Relaxed structures from a DFT study of Ca on Zr's site in ZrO2 (P21/c)

They can include metastable forms and reference structures, such as a clean host or a free molecule. Learned potentials proposed many of the starting structures, and made any amorphous part.

A periodic cell (CaO96Zr47), relaxed in HSE06:
144
Lattice="-4.2653 -10.3944 -5.2491 4.2653 -10.3944 5.2491 -11.1837 5.1972 5.2491" pbc="T T T"
Zr -3.368 -10.165 -3.727
O -4.947 -9.082 -2.718
O -4.494 -6.559 -2.521
O -4.475 -11.744 -2.446
O -7.756 -9.517 -1.857
O -2.593 -14.702 -1.833
O -2.61 -9.499 -1.844
O -2.686 -4.436 -1.788
Zr -6.047 -10.605 -1.526
Zr -6.065 -5.441 -1.545
Zr -3.794 -13.226 -1.064
Zr -8.959 -8.032 -1.101
Zr -3.822 -8.025 -1.103
O -2.088 -17.3 -0.79
O -7.251 -12.089 -0.808
O -2.117 -12.087 -0.784
O -12.43 -6.889 -0.78
O -7.258 -6.899 -0.785
O -2.098 -6.94 -0.806
O -5.361 -3.932 -0.16
O -5.382 -14.332 -0.118
O -0.226 -14.296 -0.126
O -10.529 -9.136 -0.122
O -5.398 -9.136 -0.118
O -0.249 -9.102 -0.12
O -10.501 -3.938 -0.118
O -0.265 -3.937 -0.11
O -0.122 -19.406 -0.001
O -4.936 -11.662 0.139
O -10.08 -6.475 0.125
O -4.921 -6.449 0.107
O 0.143 -1.342 0.187
O -2.987 -3.35 0.627
O -3.053 -13.894 0.798
O -8.184 -8.709 0.767
O -3.094 -8.666 0.8
O -13.254 -3.551 0.78
O -8.169 -3.515 0.78
Zr -1.323 -17.985 1.089
Zr -6.503 -12.777 1.098
Zr -1.361 -12.757 1.077
Zr -11.653 -7.583 1.098
Zr -6.483 -7.572 1.096
Zr -1.382 -7.553 1.084
Zr -11.615 -2.393 1.106
Zr -6.477 -2.377 1.081
Zr -1.243 -2.449 1.229
Zr -4.262 -15.382 1.537
Zr 0.918 -15.401 1.516
Zr -9.401 -10.166 1.53
Zr -4.273 -10.177 1.533
Zr 0.766 -10.098 1.545
Zr -9.39 -4.987 1.526
Zr 0.936 -5.009 1.524
Zr -4.223 -4.925 1.467
Zr -4.233 0.21 1.502
O -2.485 -0.886 1.733
O -2.55 -16.481 1.832
O -7.706 -11.303 1.849
O -2.581 -11.284 1.826
O -12.858 -6.12 1.849
O -2.529 -6.021 1.787
O -7.681 -0.906 1.836
O -7.715 -6.144 1.874
O -5.817 -14.252 2.509
O -0.677 -14.257 2.481
O -10.971 -9.055 2.503
O -5.838 -9.04 2.516
O -0.806 -9.043 2.467
O -10.953 -3.887 2.514
O -5.794 -3.861 2.465
O -0.637 -3.879 2.54
O -5.818 1.329 2.503
O -0.287 -11.722 2.714
O -10.511 -6.533 2.749
O -5.336 -6.502 2.717
O -0.235 -6.525 2.749
O -5.35 -1.332 2.723
O -5.354 -16.932 2.758
O -10.497 -11.69 2.752
O -5.376 -11.721 2.755
O -10.496 -1.367 2.754
O 2.298 -12.373 3.138
O -3.439 -4.231 3.321
O -8.61 -14.692 3.405
O -3.487 -14.694 3.415
O -3.529 -9.51 3.43
O 1.457 -9.496 3.388
O -8.616 -9.447 3.397
O -8.61 -4.283 3.387
O -8.634 0.905 3.416
Zr -6.934 -15.819 3.73
Zr -12.064 -10.609 3.732
Zr -6.935 -10.607 3.729
Zr -1.816 -10.597 3.725
Zr -12.082 -5.417 3.711
Zr -6.926 -5.428 3.726
Zr -1.793 -5.418 3.733
Zr -12.086 -0.245 3.728
Zr -6.934 -0.219 3.721
Zr 0.399 -13.245 4.016
Zr -4.692 -13.215 4.149
Zr -4.705 -7.997 4.148
Zr -4.685 -2.816 4.133
Zr -9.88 2.399 4.134
Zr -9.809 -13.207 4.154
Zr -9.834 -8 4.172
Zr 0.445 -8.001 4.159
Zr -9.824 -2.838 4.154
O -2.994 -6.891 4.437
O -8.124 -12.073 4.479
O -2.981 -12.098 4.462
O -8.138 -1.704 4.468
O -8.18 -6.815 4.589
O -1.128 -9.134 5.136
O -6.246 -3.941 5.094
O -6.279 -9.12 5.153
O -0.612 -11.669 5.321
O -5.804 -6.475 5.334
O -5.784 -11.657 5.373
O -10.942 -11.62 5.361
O -0.683 -6.453 5.386
O -10.986 -6.432 5.362
O -10.95 -1.27 5.372
O -5.796 -1.269 5.362
O -9.055 -8.758 6.027
O -3.937 -8.691 6.033
O 1.214 -8.68 6.045
O -9.039 -3.595 6.036
O -3.906 -3.524 5.989
O -9.091 1.683 6.03
Zr -7.344 -2.387 6.346
Zr -7.341 -7.645 6.398
Zr -2.227 -7.586 6.357
Zr -5.116 -10.188 6.784
Zr -5.129 -5 6.773
O -8.566 -11.32 7.091
O -3.397 -6.089 7.08
O -8.576 -0.931 7.092
O -8.829 -6.328 7.223
O -6.599 -3.786 7.703
O -6.703 -9.136 7.772
O -6.165 -6.599 7.886
Ca -7.774 -5.266 8.997

A periodic cell (CaO96Zr47, charge -2), relaxed in HSE06:
144
Lattice="-4.2653 -10.3944 -5.2491 4.2653 -10.3944 5.2491 -11.1837 5.1972 5.2491" pbc="T T T"
Zr -3.369 -10.179 -3.731
O -4.952 -9.072 -2.712
O -4.492 -11.722 -2.476
O -4.481 -6.55 -2.512
O -2.609 -14.684 -1.839
O -7.77 -9.505 -1.825
O -2.604 -9.499 -1.834
O -2.634 -4.354 -1.819
Zr -6.052 -10.616 -1.522
Zr -6.043 -5.415 -1.537
Zr -3.818 -13.209 -1.104
Zr -8.959 -8.014 -1.098
Zr -3.814 -8.026 -1.1
O -2.097 -17.286 -0.783
O -7.255 -12.105 -0.795
O -2.12 -12.087 -0.788
O -12.38 -6.911 -0.802
O -7.244 -6.91 -0.801
O -2.101 -6.921 -0.797
O -5.387 -14.317 -0.126
O -0.243 -14.313 -0.126
O -10.523 -9.134 -0.122
O -5.395 -9.134 -0.11
O -0.222 -9.132 -0.123
O -0.227 -3.955 -0.118
O -10.509 -3.936 -0.122
O -5.401 -3.942 -0.113
O -0.147 -19.422 -0.007
O -4.933 -11.657 0.132
O -10.062 -6.462 0.124
O -4.919 -6.467 0.109
O -3.058 -13.886 0.789
O -8.205 -8.679 0.8
O -3.073 -8.693 0.79
O -13.271 -3.534 0.786
O -8.204 -3.475 0.806
O -3.077 -3.521 0.838
Zr -1.319 -17.985 1.092
Zr -6.502 -12.78 1.099
Zr -1.341 -12.773 1.097
Zr -11.647 -7.577 1.093
Zr -6.492 -7.578 1.092
Zr -1.35 -7.583 1.099
Zr -11.63 -2.382 1.102
Zr -6.488 -2.374 1.097
Zr -1.349 -2.371 1.071
Zr -4.246 -15.371 1.527
Zr 0.903 -15.367 1.523
Zr -9.406 -10.175 1.534
Zr -4.26 -10.18 1.533
Zr 0.921 -10.173 1.535
Zr -9.398 -4.978 1.526
Zr -4.264 -4.988 1.525
Zr 0.902 -4.971 1.518
Zr -4.247 0.227 1.522
O -2.543 -16.474 1.832
O -7.69 -11.282 1.829
O -2.565 -11.301 1.835
O -12.823 -6.097 1.843
O -7.677 -6.07 1.807
O -2.55 -6.1 1.835
O -7.69 -0.877 1.822
O -2.547 -0.885 1.837
O -5.812 -14.252 2.504
O -0.679 -14.269 2.491
O -5.832 -9.06 2.505
O -0.788 -9.056 2.484
O -10.967 -9.041 2.505
O -10.958 -3.861 2.509
O -5.825 -3.862 2.504
O -0.673 -3.869 2.504
O -5.823 1.341 2.503
O -0.232 -11.737 2.737
O -10.496 -6.523 2.745
O -5.364 -6.543 2.729
O -0.215 -6.528 2.74
O -10.504 -1.335 2.749
O -5.37 -1.334 2.746
O -5.349 -16.928 2.752
O -10.506 -11.68 2.761
O -5.372 -11.729 2.752
O -8.62 -14.705 3.426
O -3.494 -14.699 3.427
O -8.645 -9.509 3.416
O -3.518 -9.521 3.428
O 1.511 -9.445 3.357
O -8.641 -4.314 3.421
O -3.509 -4.325 3.433
O -8.649 0.905 3.411
Zr -6.93 -15.81 3.723
Zr -12.084 -10.609 3.732
Zr -6.934 -10.61 3.729
Zr -1.777 -10.605 3.712
Zr -12.079 -5.421 3.725
Zr -6.929 -5.421 3.718
Zr -1.787 -5.413 3.719
Zr -12.084 -0.225 3.724
Zr -6.945 -0.209 3.717
Zr 0.443 -8.015 4.137
Zr -9.874 2.418 4.141
Zr -9.836 -13.216 4.161
Zr -4.687 -13.206 4.154
Zr 0.479 -13.21 4.172
Zr -9.839 -8.011 4.152
Zr -4.699 -8.014 4.151
Zr -9.836 -2.819 4.157
Zr -4.698 -2.825 4.154
O -8.104 -6.943 4.4
O -2.979 -6.918 4.443
O -8.128 -1.698 4.442
O 2.139 -12.227 4.502
O -8.122 -12.094 4.461
O -2.981 -12.102 4.456
O -6.256 -9.136 5.13
O -1.122 -9.127 5.134
O -6.267 -3.934 5.115
O -5.798 -6.448 5.325
O -5.794 -11.656 5.373
O -0.66 -11.652 5.373
O -10.944 -11.623 5.368
O -10.976 -6.473 5.35
O -0.677 -6.436 5.378
O -10.954 -1.273 5.37
O -5.801 -1.262 5.373
O -10.872 3.866 5.458
O -9.083 -8.709 6.03
O -3.942 -8.673 6.046
O 1.214 -8.683 6.047
O -9.071 -3.474 6.029
O -3.932 -3.489 6.037
O -9.06 1.681 6.032
Zr -2.228 -7.568 6.347
Zr -7.374 -7.547 6.356
Zr -7.361 -2.371 6.356
Zr -5.144 -10.16 6.784
Zr -5.15 -4.989 6.787
O -8.616 -6.119 6.94
O -8.575 -11.303 7.082
O -3.387 -6.06 7.064
O -8.575 -0.894 7.088
O -6.6 -3.765 7.715
O -6.74 -9.08 7.76
O -6.125 -6.597 7.897
Ca -7.807 -5.361 8.977

A periodic cell (CaO96Zr47), relaxed in DD-r2SCAN (20.6% exact exchange):
144
Lattice="-4.2734 -10.3983 -5.2344 4.2734 -10.3983 5.2344 -11.1317 5.1992 5.2344" pbc="T T T"
Zr -3.376 -10.172 -3.716
O -4.951 -9.078 -2.705
O -4.482 -6.559 -2.517
O -4.464 -11.745 -2.446
O -2.611 -14.731 -1.803
O -7.756 -9.543 -1.832
O -2.627 -9.523 -1.816
O -2.689 -4.437 -1.769
Zr -6.034 -10.602 -1.519
Zr -6.05 -5.433 -1.54
Zr -3.789 -13.223 -1.06
Zr -8.938 -8.028 -1.098
Zr -3.816 -8.019 -1.099
O -2.066 -17.335 -0.81
O -7.214 -12.115 -0.825
O -2.094 -12.116 -0.802
O -2.079 -6.958 -0.821
O -12.379 -6.911 -0.794
O -7.22 -6.924 -0.806
O -5.35 -3.929 -0.155
O -5.374 -14.338 -0.11
O -0.235 -14.303 -0.117
O -10.506 -9.139 -0.114
O -5.388 -9.139 -0.111
O -0.256 -9.104 -0.112
O -10.48 -3.939 -0.111
O -0.272 -3.936 -0.105
O -0.131 -19.417 0.003
O -4.913 -11.661 0.133
O -10.041 -6.474 0.119
O -4.9 -6.445 0.102
O -2.985 -3.336 0.639
O -3.061 -13.869 0.82
O -8.171 -8.688 0.782
O -3.099 -8.639 0.821
O -13.232 -3.525 0.801
O -8.158 -3.492 0.796
Zr -1.315 -17.995 1.089
Zr -6.478 -12.785 1.096
Zr -1.351 -12.766 1.076
Zr -11.613 -7.588 1.097
Zr -6.458 -7.577 1.093
Zr -1.373 -7.556 1.082
Zr -11.577 -2.394 1.105
Zr -6.453 -2.381 1.08
Zr -1.235 -2.449 1.227
Zr -4.245 -15.39 1.532
Zr 0.919 -15.409 1.512
Zr -9.368 -10.172 1.526
Zr -4.256 -10.182 1.529
Zr 0.765 -10.106 1.546
Zr -9.36 -4.99 1.522
Zr 0.937 -5.013 1.522
Zr -4.205 -4.931 1.464
Zr -4.215 0.207 1.499
O -2.456 -0.863 1.71
O -2.514 -16.455 1.803
O -7.659 -11.283 1.824
O -2.547 -11.258 1.799
O -12.799 -6.096 1.825
O -7.669 -6.122 1.848
O -2.495 -5.997 1.764
O -7.634 -0.882 1.812
O -5.798 -14.253 2.509
O -0.67 -14.258 2.482
O -10.937 -9.055 2.504
O -5.818 -9.037 2.515
O -0.799 -9.038 2.469
O -10.919 -3.883 2.514
O -5.775 -3.859 2.465
O -0.631 -3.875 2.541
O -5.798 1.334 2.504
O -5.32 -16.938 2.745
O -10.449 -11.695 2.74
O -5.342 -11.725 2.742
O -0.272 -11.728 2.703
O -10.464 -6.534 2.736
O -5.301 -6.502 2.705
O -0.214 -6.528 2.737
O -10.448 -1.366 2.741
O -5.316 -1.333 2.711
O 2.323 -12.391 3.093
O -3.431 -4.251 3.33
O -8.589 -14.717 3.417
O -3.481 -14.722 3.426
O -8.591 -9.466 3.402
O -3.524 -9.535 3.443
O 1.438 -9.538 3.413
O -8.587 -4.301 3.394
O -8.609 0.885 3.427
Zr -6.898 -15.817 3.721
Zr -12.015 -10.608 3.724
Zr -6.899 -10.604 3.72
Zr -1.796 -10.593 3.718
Zr -12.033 -5.411 3.702
Zr -6.889 -5.422 3.716
Zr -1.77 -5.414 3.724
Zr -12.035 -0.236 3.719
Zr -6.898 -0.213 3.713
Zr 0.414 -13.241 4.009
Zr -9.77 -13.207 4.144
Zr -4.664 -13.212 4.138
Zr -4.678 -7.993 4.139
Zr 0.459 -8 4.15
Zr -9.782 -2.831 4.144
Zr -4.657 -2.81 4.123
Zr -9.834 2.407 4.125
Zr -9.791 -7.996 4.16
O -8.069 -12.096 4.449
O -2.938 -12.124 4.428
O -2.952 -6.913 4.407
O -8.081 -1.724 4.44
O -8.126 -6.834 4.558
O -6.247 -9.124 5.144
O -1.114 -9.137 5.129
O -6.216 -3.942 5.088
O -0.583 -11.67 5.303
O -10.883 -11.623 5.341
O -5.762 -6.472 5.32
O -10.926 -6.43 5.346
O -5.751 -1.266 5.343
O -5.739 -11.657 5.353
O -0.652 -6.453 5.365
O -10.889 -1.266 5.353
O -10.982 3.857 5.413
O -9.021 -8.743 6.02
O -3.918 -8.669 6.037
O -9.003 -3.579 6.041
O -3.888 -3.502 5.994
O -9.058 1.708 6.037
O 1.213 -8.652 6.055
Zr -2.195 -7.591 6.341
Zr -7.296 -2.391 6.331
Zr -7.302 -7.651 6.389
Zr -5.076 -10.194 6.764
Zr -5.091 -5.005 6.758
O -3.344 -6.067 7.043
O -8.5 -11.299 7.057
O -8.509 -0.908 7.055
O -8.759 -6.304 7.189
O -6.56 -3.786 7.69
O -6.655 -9.136 7.756
O -6.112 -6.6 7.868
Ca -7.722 -5.271 8.979

A periodic cell (CaO96Zr47, charge -2), relaxed in DD-r2SCAN (20.6% exact exchange):
144
Lattice="-4.2734 -10.3983 -5.2344 4.2734 -10.3983 5.2344 -11.1317 5.1992 5.2344" pbc="T T T"
Zr -3.374 -10.188 -3.721
O -4.953 -9.072 -2.698
O -4.479 -11.729 -2.477
O -4.469 -6.555 -2.511
O -2.626 -14.717 -1.809
O -7.772 -9.537 -1.797
O -2.62 -9.53 -1.805
O -2.654 -4.387 -1.787
Zr -6.037 -10.615 -1.518
Zr -6.028 -5.412 -1.531
Zr -3.811 -13.208 -1.101
Zr -8.937 -8.012 -1.095
Zr -3.807 -8.024 -1.097
O -2.072 -17.322 -0.806
O -7.215 -12.137 -0.817
O -2.094 -12.118 -0.808
O -2.076 -6.952 -0.819
O -12.327 -6.94 -0.82
O -7.206 -6.939 -0.82
O -5.377 -14.325 -0.119
O -0.247 -14.323 -0.117
O -10.498 -9.14 -0.114
O -5.385 -9.14 -0.103
O -0.227 -9.138 -0.115
O -0.23 -3.96 -0.108
O -10.485 -3.94 -0.115
O -5.391 -3.946 -0.106
O -0.153 -19.434 -0.004
O -4.908 -11.659 0.124
O -10.023 -6.462 0.117
O -4.895 -6.467 0.103
O -3.063 -13.864 0.811
O -8.195 -8.655 0.821
O -3.078 -8.669 0.812
O -13.248 -3.506 0.809
O -8.194 -3.45 0.827
O -3.087 -3.484 0.862
Zr -1.31 -17.998 1.09
Zr -6.475 -12.79 1.096
Zr -1.329 -12.783 1.095
Zr -11.605 -7.584 1.092
Zr -6.465 -7.585 1.091
Zr -1.338 -7.591 1.095
Zr -11.588 -2.387 1.099
Zr -6.461 -2.381 1.094
Zr -1.337 -2.377 1.068
Zr -4.228 -15.382 1.523
Zr 0.907 -15.379 1.521
Zr -9.372 -10.183 1.53
Zr -4.241 -10.189 1.529
Zr 0.927 -10.182 1.533
Zr -9.364 -4.985 1.523
Zr -4.245 -4.993 1.521
Zr 0.906 -4.979 1.515
Zr -4.229 0.222 1.517
O -2.507 -16.452 1.804
O -7.639 -11.258 1.8
O -2.529 -11.279 1.808
O -12.759 -6.073 1.816
O -2.513 -6.072 1.805
O -7.627 -6.045 1.781
O -7.639 -0.852 1.795
O -2.51 -0.856 1.806
O -5.791 -14.255 2.504
O -0.672 -14.271 2.492
O -5.81 -9.06 2.505
O -0.779 -9.053 2.484
O -10.931 -9.043 2.506
O -10.922 -3.86 2.509
O -5.804 -3.861 2.505
O -0.667 -3.867 2.503
O -5.803 1.345 2.503
O -5.314 -16.937 2.737
O -10.455 -11.687 2.747
O -5.336 -11.737 2.738
O -0.211 -11.744 2.723
O -10.446 -6.529 2.731
O -5.328 -6.547 2.716
O -0.194 -6.533 2.725
O -10.453 -1.338 2.735
O -5.333 -1.337 2.732
O -8.599 -14.736 3.439
O -3.487 -14.732 3.441
O -8.624 -9.54 3.43
O -3.509 -9.55 3.441
O 1.495 -9.491 3.381
O -3.503 -4.354 3.447
O -8.621 -4.343 3.438
O -8.625 0.879 3.423
Zr -6.892 -15.811 3.712
Zr -12.031 -10.608 3.721
Zr -6.896 -10.61 3.72
Zr -1.754 -10.603 3.703
Zr -12.026 -5.417 3.715
Zr -6.892 -5.418 3.71
Zr -1.763 -5.41 3.709
Zr -12.032 -0.219 3.715
Zr -6.906 -0.205 3.707
Zr -9.793 -13.217 4.149
Zr -4.657 -13.206 4.142
Zr -9.793 -8.009 4.142
Zr -4.668 -8.013 4.139
Zr 0.46 -8.016 4.126
Zr -9.791 -2.814 4.146
Zr -4.667 -2.821 4.142
Zr -9.828 2.423 4.131
Zr 0.494 -13.209 4.158
O -8.059 -12.126 4.425
O -2.934 -12.133 4.422
O -8.041 -6.976 4.364
O -2.932 -6.946 4.408
O -8.065 -1.726 4.407
O 2.181 -12.267 4.458
O -6.224 -9.142 5.123
O -1.106 -9.132 5.127
O -6.234 -3.937 5.108
O -0.627 -11.654 5.35
O -10.882 -11.627 5.348
O -10.913 -6.473 5.332
O -5.751 -6.449 5.306
O -10.893 -1.27 5.348
O -5.746 -11.657 5.352
O -0.644 -6.437 5.356
O -5.753 -1.261 5.352
O -10.812 3.871 5.434
O -9.051 -8.683 6.039
O -3.913 -3.464 6.042
O -9.042 -3.444 6.04
O -9.025 1.706 6.039
O -3.922 -8.651 6.05
O 1.213 -8.656 6.057
Zr -7.322 -7.556 6.339
Zr -2.194 -7.575 6.329
Zr -7.311 -2.378 6.339
Zr -5.101 -10.17 6.765
Zr -5.109 -4.995 6.77
O -8.533 -6.084 6.891
O -8.501 -11.279 7.039
O -3.332 -6.038 7.023
O -8.501 -0.867 7.046
O -6.694 -9.081 7.746
O -6.558 -3.766 7.701
O -6.07 -6.603 7.873
Ca -7.746 -5.363 8.953

A periodic cell (CaO96Zr47), relaxed in r2SCAN:
144
Lattice="-4.2817 -10.4501 -5.2588 4.2817 -10.4501 5.2588 -11.1779 5.2251 5.2588" pbc="T T T"
Zr -3.386 -10.219 -3.736
O -4.968 -9.123 -2.719
O -4.472 -11.804 -2.455
O -4.49 -6.591 -2.526
O -2.618 -14.808 -1.806
O -7.782 -9.594 -1.835
O -2.635 -9.573 -1.819
O -2.688 -4.451 -1.775
Zr -6.052 -10.66 -1.523
Zr -6.069 -5.465 -1.545
Zr -3.803 -13.293 -1.066
Zr -8.97 -8.073 -1.105
Zr -3.83 -8.064 -1.105
O -2.072 -17.426 -0.819
O -7.239 -12.179 -0.832
O -2.1 -12.179 -0.811
O -12.42 -6.95 -0.802
O -7.243 -6.964 -0.816
O -2.088 -6.992 -0.828
O -5.372 -3.948 -0.159
O -5.396 -14.411 -0.111
O -0.24 -14.375 -0.119
O -10.547 -9.186 -0.115
O -5.411 -9.185 -0.113
O -0.263 -9.148 -0.114
O -10.521 -3.959 -0.112
O -0.276 -3.956 -0.106
O -0.137 -19.516 -0.001
O -4.928 -11.718 0.135
O -10.072 -6.505 0.121
O -4.915 -6.475 0.106
O -2.998 -3.352 0.646
O -3.074 -13.933 0.83
O -8.202 -8.728 0.792
O -3.112 -8.678 0.829
O -13.282 -3.539 0.811
O -8.189 -3.505 0.806
Zr -1.319 -18.081 1.096
Zr -6.501 -12.845 1.104
Zr -1.356 -12.824 1.083
Zr -11.653 -7.621 1.105
Zr -6.48 -7.61 1.101
Zr -1.378 -7.587 1.089
Zr -11.618 -2.401 1.112
Zr -6.475 -2.388 1.087
Zr -1.239 -2.457 1.233
Zr -4.264 -15.463 1.538
Zr 0.918 -15.48 1.517
Zr -9.405 -10.219 1.531
Zr -4.275 -10.228 1.535
Zr -9.397 -5.01 1.527
Zr 0.936 -5.032 1.528
Zr -4.223 -4.949 1.469
Zr -4.233 0.211 1.505
Zr 0.76 -10.149 1.551
O -2.468 -0.865 1.715
O -2.524 -16.533 1.806
O -7.689 -11.336 1.828
O -2.556 -11.308 1.803
O -12.847 -6.123 1.828
O -7.697 -6.147 1.849
O -2.507 -6.024 1.77
O -7.662 -0.884 1.817
O -5.825 -14.323 2.52
O -0.678 -14.328 2.493
O -10.983 -9.1 2.515
O -5.845 -9.081 2.526
O -0.81 -9.079 2.482
O -10.965 -3.902 2.524
O -5.802 -3.877 2.474
O -5.825 1.34 2.515
O -0.641 -3.893 2.552
O -0.27 -11.785 2.717
O -10.502 -6.568 2.749
O -5.321 -6.536 2.721
O -5.334 -1.34 2.725
O -5.338 -17.024 2.759
O -10.487 -11.757 2.754
O -5.36 -11.784 2.756
O -0.216 -6.56 2.751
O -10.485 -1.375 2.756
O 2.34 -12.468 3.078
O -8.626 -14.795 3.44
O -3.498 -14.799 3.448
O 1.439 -9.592 3.436
O -8.627 -9.519 3.421
O -8.624 -4.327 3.417
O -3.449 -4.277 3.352
O -8.643 0.886 3.448
O -3.541 -9.585 3.465
Zr -6.925 -15.901 3.74
Zr -12.061 -10.666 3.744
Zr -6.926 -10.662 3.74
Zr -1.806 -10.65 3.739
Zr -6.918 -5.456 3.736
Zr -12.079 -5.442 3.721
Zr -1.779 -5.446 3.745
Zr -12.078 -0.242 3.739
Zr -6.925 -0.219 3.732
Zr 0.408 -13.308 4.026
Zr -4.681 -2.829 4.141
Zr -9.875 2.415 4.142
Zr -9.813 -13.277 4.161
Zr -4.688 -13.282 4.155
Zr -9.834 -8.043 4.175
Zr -4.703 -8.037 4.157
Zr 0.454 -8.045 4.167
Zr -9.824 -2.851 4.161
O -2.954 -12.187 4.443
O -2.969 -6.95 4.424
O -8.104 -12.159 4.466
O -8.115 -1.737 4.456
O -8.159 -6.877 4.568
O -6.248 -3.963 5.111
O -6.279 -9.171 5.168
O -1.128 -9.184 5.153
O -0.589 -11.727 5.328
O -5.787 -6.505 5.348
O -10.925 -11.68 5.368
O -5.763 -11.715 5.38
O -10.969 -6.46 5.371
O -0.657 -6.484 5.392
O -10.932 -1.27 5.379
O -5.775 -1.272 5.369
O -11.028 3.879 5.437
O -9.061 -8.788 6.047
O -3.911 -3.516 6.028
O -3.939 -8.709 6.071
O 1.209 -8.69 6.089
O -9.045 -3.593 6.076
O -9.098 1.721 6.072
Zr -7.337 -7.689 6.424
Zr -2.208 -7.625 6.374
Zr -7.329 -2.399 6.363
Zr -5.103 -10.24 6.793
Zr -5.121 -5.027 6.786
O -8.54 -11.353 7.087
O -3.364 -6.093 7.071
O -8.548 -0.909 7.082
O -8.789 -6.312 7.198
O -6.599 -3.808 7.726
O -6.69 -9.184 7.792
O -6.135 -6.634 7.909
Ca -7.759 -5.304 9.017

A periodic cell (CaO96Zr47, charge -2), relaxed in r2SCAN:
144
Lattice="-4.2817 -10.4501 -5.2588 4.2817 -10.4501 5.2588 -11.1779 5.2251 5.2588" pbc="T T T"
Zr -3.383 -10.235 -3.741
O -4.971 -9.117 -2.713
O -4.488 -11.788 -2.488
O -4.478 -6.589 -2.522
O -2.633 -14.794 -1.813
O -7.797 -9.587 -1.801
O -2.628 -9.582 -1.809
O -2.661 -4.412 -1.791
Zr -6.055 -10.672 -1.523
Zr -6.045 -5.443 -1.537
Zr -3.825 -13.279 -1.108
Zr -8.969 -8.056 -1.102
Zr -3.82 -8.068 -1.104
O -2.078 -17.412 -0.815
O -7.24 -12.2 -0.825
O -2.1 -12.182 -0.817
O -12.37 -6.978 -0.828
O -7.23 -6.976 -0.828
O -2.082 -6.99 -0.827
O -5.399 -14.397 -0.121
O -0.251 -14.395 -0.119
O -10.539 -9.186 -0.116
O -5.408 -9.186 -0.106
O -0.231 -9.185 -0.116
O -10.526 -3.96 -0.116
O -5.414 -3.967 -0.107
O -0.234 -3.98 -0.11
O -0.158 -19.532 -0.008
O -4.922 -11.717 0.126
O -10.055 -6.493 0.119
O -4.909 -6.498 0.104
O -3.075 -13.93 0.819
O -8.225 -8.695 0.829
O -3.09 -8.708 0.82
O -13.297 -3.52 0.818
O -8.224 -3.465 0.835
O -3.099 -3.498 0.871
Zr -1.314 -18.084 1.097
Zr -6.497 -12.849 1.103
Zr -1.333 -12.842 1.102
Zr -11.646 -7.618 1.099
Zr -6.488 -7.619 1.098
Zr -1.342 -7.624 1.103
Zr -11.629 -2.394 1.107
Zr -6.483 -2.388 1.101
Zr -1.341 -2.384 1.074
Zr -4.246 -15.454 1.527
Zr 0.906 -15.45 1.526
Zr -9.409 -10.229 1.535
Zr -4.259 -10.235 1.533
Zr 0.927 -10.229 1.538
Zr -9.401 -5.005 1.528
Zr -4.264 -5.013 1.525
Zr 0.905 -5 1.521
Zr -4.248 0.228 1.523
O -2.518 -16.531 1.807
O -7.669 -11.312 1.804
O -2.54 -11.331 1.811
O -12.806 -6.099 1.819
O -7.656 -6.073 1.785
O -2.525 -6.099 1.808
O -7.668 -0.854 1.8
O -2.521 -0.857 1.809
O -5.819 -14.325 2.514
O -0.68 -14.341 2.503
O -10.976 -9.088 2.517
O -5.837 -9.104 2.516
O -0.788 -9.097 2.495
O -10.967 -3.879 2.52
O -5.832 -3.879 2.516
O -0.676 -3.885 2.513
O -5.83 1.352 2.514
O -0.212 -11.803 2.737
O -10.483 -6.562 2.746
O -5.347 -6.581 2.729
O -0.194 -6.566 2.739
O -10.49 -1.345 2.749
O -5.352 -1.344 2.745
O -5.333 -17.022 2.751
O -5.354 -11.796 2.751
O -10.493 -11.748 2.761
O 1.498 -9.544 3.401
O -8.661 0.881 3.444
O -8.635 -14.812 3.46
O -3.504 -14.808 3.461
O -8.658 -9.59 3.451
O -3.526 -9.6 3.461
O -8.655 -4.367 3.458
O -3.519 -4.378 3.467
Zr -6.92 -15.895 3.732
Zr -12.077 -10.666 3.741
Zr -6.923 -10.667 3.739
Zr -1.763 -10.661 3.722
Zr -12.072 -5.449 3.734
Zr -6.92 -5.45 3.728
Zr -1.773 -5.441 3.728
Zr -12.078 -0.225 3.734
Zr -6.934 -0.21 3.727
Zr 0.454 -8.061 4.142
Zr -9.871 2.431 4.148
Zr -9.835 -13.286 4.167
Zr -4.681 -13.276 4.16
Zr 0.489 -13.279 4.176
Zr -9.835 -8.053 4.159
Zr -4.692 -8.057 4.156
Zr -9.833 -2.833 4.163
Zr -4.691 -2.839 4.159
O -8.093 -12.189 4.442
O -2.95 -12.197 4.438
O -8.076 -7.011 4.382
O -2.948 -6.983 4.425
O -8.099 -1.738 4.423
O 2.184 -12.329 4.475
O -6.257 -9.188 5.146
O -1.12 -9.179 5.15
O -6.266 -3.958 5.131
O -5.774 -6.481 5.332
O -10.924 -11.685 5.374
O -5.769 -11.714 5.378
O -0.633 -11.711 5.376
O -10.955 -6.505 5.358
O -0.65 -6.468 5.382
O -10.935 -1.276 5.374
O -5.777 -1.266 5.378
O -10.854 3.893 5.458
O -9.091 -8.723 6.072
O -3.944 -8.692 6.083
O 1.21 -8.697 6.089
O -9.082 -3.459 6.073
O -3.935 -3.479 6.075
O -9.065 1.718 6.073
Zr -7.354 -7.589 6.37
Zr -2.208 -7.608 6.361
Zr -7.344 -2.384 6.37
Zr -5.13 -10.216 6.795
Zr -5.138 -5.016 6.798
O -8.572 -6.112 6.922
O -8.54 -11.331 7.068
O -3.354 -6.065 7.052
O -8.54 -0.868 7.074
O -6.597 -3.787 7.737
O -6.731 -9.125 7.781
O -6.099 -6.635 7.911
Ca -7.782 -5.394 8.994
